Relaxed structures: P-3m1 SnSe2(0001) on P63mc ZnO(0001)A

3 cells of SnSe2(0001) on 4 of ZnO(0001)A, with [01-10] along [11-20]; the film is strained by −2.7% and −2.7% in the plane and +3.0% along its normal. The learned potential PET-MAD placed the film on the substrate, for up to three pairs of terminations. DFT then relaxed up to 6 Å on each side of the interface, with the rest of the substrate held and the rest of the film rigid, and the same atoms of each slab alone.

The interface (36 O, 24 Se, 12 Sn and 36 Zn atoms), relaxed in r2SCAN+rVV10:
108
Lattice="6.4641 0 0 -3.232 5.5981 0 0 0 60.48" pbc="T T F"
O 1.612 0.902 7.265
O -0.032 3.749 7.27
O 3.259 3.75 7.268
Zn 0.236 2.005 7.847
Zn 2.99 2.005 7.843
Zn 1.613 4.393 7.837
Zn -1.618 4.667 7.774
O -0.012 1.861 9.786
O 3.242 1.861 9.782
O -1.617 4.666 9.823
O 1.615 4.678 9.779
Zn 1.615 0.912 10.422
Zn 4.846 0.931 10.425
Zn -0.019 3.743 10.421
Zn 3.249 3.742 10.42
O 1.616 0.933 12.392
O 4.848 0.933 12.392
O 0 3.732 12.392
O 3.232 3.732 12.392
Zn 0 1.866 13.017
Zn 3.232 1.866 13.017
Zn -1.616 4.665 13.017
Zn 1.616 4.665 13.017
O 0 1.866 14.993
O 3.232 1.866 14.993
O -1.616 4.665 14.993
O 1.616 4.665 14.993
Zn 1.616 0.933 15.618
Zn 4.848 0.933 15.618
Zn 0 3.732 15.618
Zn 3.232 3.732 15.618
O 1.616 0.933 17.594
O 4.848 0.933 17.594
O 0 3.732 17.594
O 3.232 3.732 17.594
Zn 0 1.866 18.219
Zn 3.232 1.866 18.219
Zn -1.616 4.665 18.219
Zn 1.616 4.665 18.219
O 0 1.866 20.194
O 3.232 1.866 20.194
O -1.616 4.665 20.194
O 1.616 4.665 20.194
Zn 1.616 0.933 20.82
Zn 4.848 0.933 20.82
Zn 0 3.732 20.82
Zn 3.232 3.732 20.82
O 1.616 0.933 22.795
O 4.848 0.933 22.795
O 0 3.732 22.795
O 3.232 3.732 22.795
Zn 0 1.866 23.421
Zn 3.232 1.866 23.421
Zn -1.616 4.665 23.421
Zn 1.616 4.665 23.421
O -0.005 1.864 25.404
O 3.222 1.854 25.404
O -1.618 4.655 25.406
O 1.641 4.673 25.395
Zn 1.606 0.925 26.008
Zn 4.842 0.934 26.022
Zn 0.023 3.74 25.976
Zn 3.233 3.715 26.015
O 0.066 3.772 27.946
O 1.585 0.907 28.005
O 4.828 0.94 28.005
O 3.242 3.689 28.012
Zn -1.593 4.64 28.546
Zn -0.002 1.889 28.588
Zn 1.651 4.676 28.649
Zn 3.217 1.835 28.669
O -0.284 2.33 30.463
Se -1.139 3.829 30.89
Se 2.642 1.473 31.077
Se 2.273 4.974 31.064
Sn 0.241 1.439 32.601
Sn 3.426 3.277 32.898
Sn 0.303 5.21 32.881
Se -1.908 5.181 34.337
Se 4.555 1.462 34.431
Se 1.289 3.318 34.42
Se 2.369 1.461 37.493
Se -0.863 3.327 37.493
Se 2.369 5.193 37.493
Sn 0.214 1.463 39.103
Sn 3.446 3.329 39.103
Sn 0.214 5.195 39.103
Se 4.523 1.46 40.713
Se 1.291 3.326 40.713
Se -1.941 5.192 40.713
Se 2.369 1.461 43.902
Se -0.863 3.327 43.902
Se 2.369 5.193 43.902
Sn 0.214 1.463 45.512
Sn 3.446 3.329 45.512
Sn 0.214 5.195 45.512
Se 4.523 1.46 47.122
Se 1.291 3.326 47.122
Se -1.941 5.192 47.122
Se 2.379 1.472 50.26
Se -0.853 3.338 50.26
Se 2.379 5.205 50.26
Sn 0.225 1.473 51.868
Sn 3.457 3.339 51.868
Sn 0.225 5.205 51.868
Se 4.533 1.473 53.471
Se 1.301 3.339 53.471
Se -1.931 5.205 53.471

The strained slab of P-3m1 SnSe2(0001) alone (24 Se and 12 Sn atoms), relaxed in r2SCAN+rVV10:
36
Lattice="6.4641 0 0 -3.232 5.5981 0 0 0 35.84" pbc="T T F"
Se 2.36 1.418 6.79
Se -0.871 3.283 6.787
Se 2.361 5.149 6.79
Sn 0.207 1.418 8.389
Sn 3.439 3.284 8.389
Sn 0.205 5.149 8.39
Se 4.515 1.418 9.996
Se 1.282 3.283 9.996
Se -1.951 5.15 9.997
Se 2.354 1.42 13.075
Se -0.878 3.286 13.075
Se 2.354 5.152 13.075
Sn 0.199 1.422 14.685
Sn 3.431 3.288 14.685
Sn 0.199 5.154 14.685
Se 4.508 1.419 16.295
Se 1.276 3.285 16.295
Se -1.956 5.151 16.295
Se 2.354 1.42 19.484
Se -0.878 3.286 19.484
Se 2.354 5.152 19.484
Sn 0.199 1.422 21.094
Sn 3.431 3.288 21.094
Sn 0.199 5.154 21.094
Se 4.508 1.419 22.704
Se 1.276 3.285 22.704
Se -1.956 5.151 22.704
Se 2.364 1.431 25.842
Se -0.868 3.297 25.842
Se 2.364 5.163 25.842
Sn 0.21 1.432 27.45
Sn 3.442 3.298 27.45
Sn 0.21 5.164 27.45
Se 4.518 1.432 29.053
Se 1.286 3.298 29.053
Se -1.946 5.164 29.053
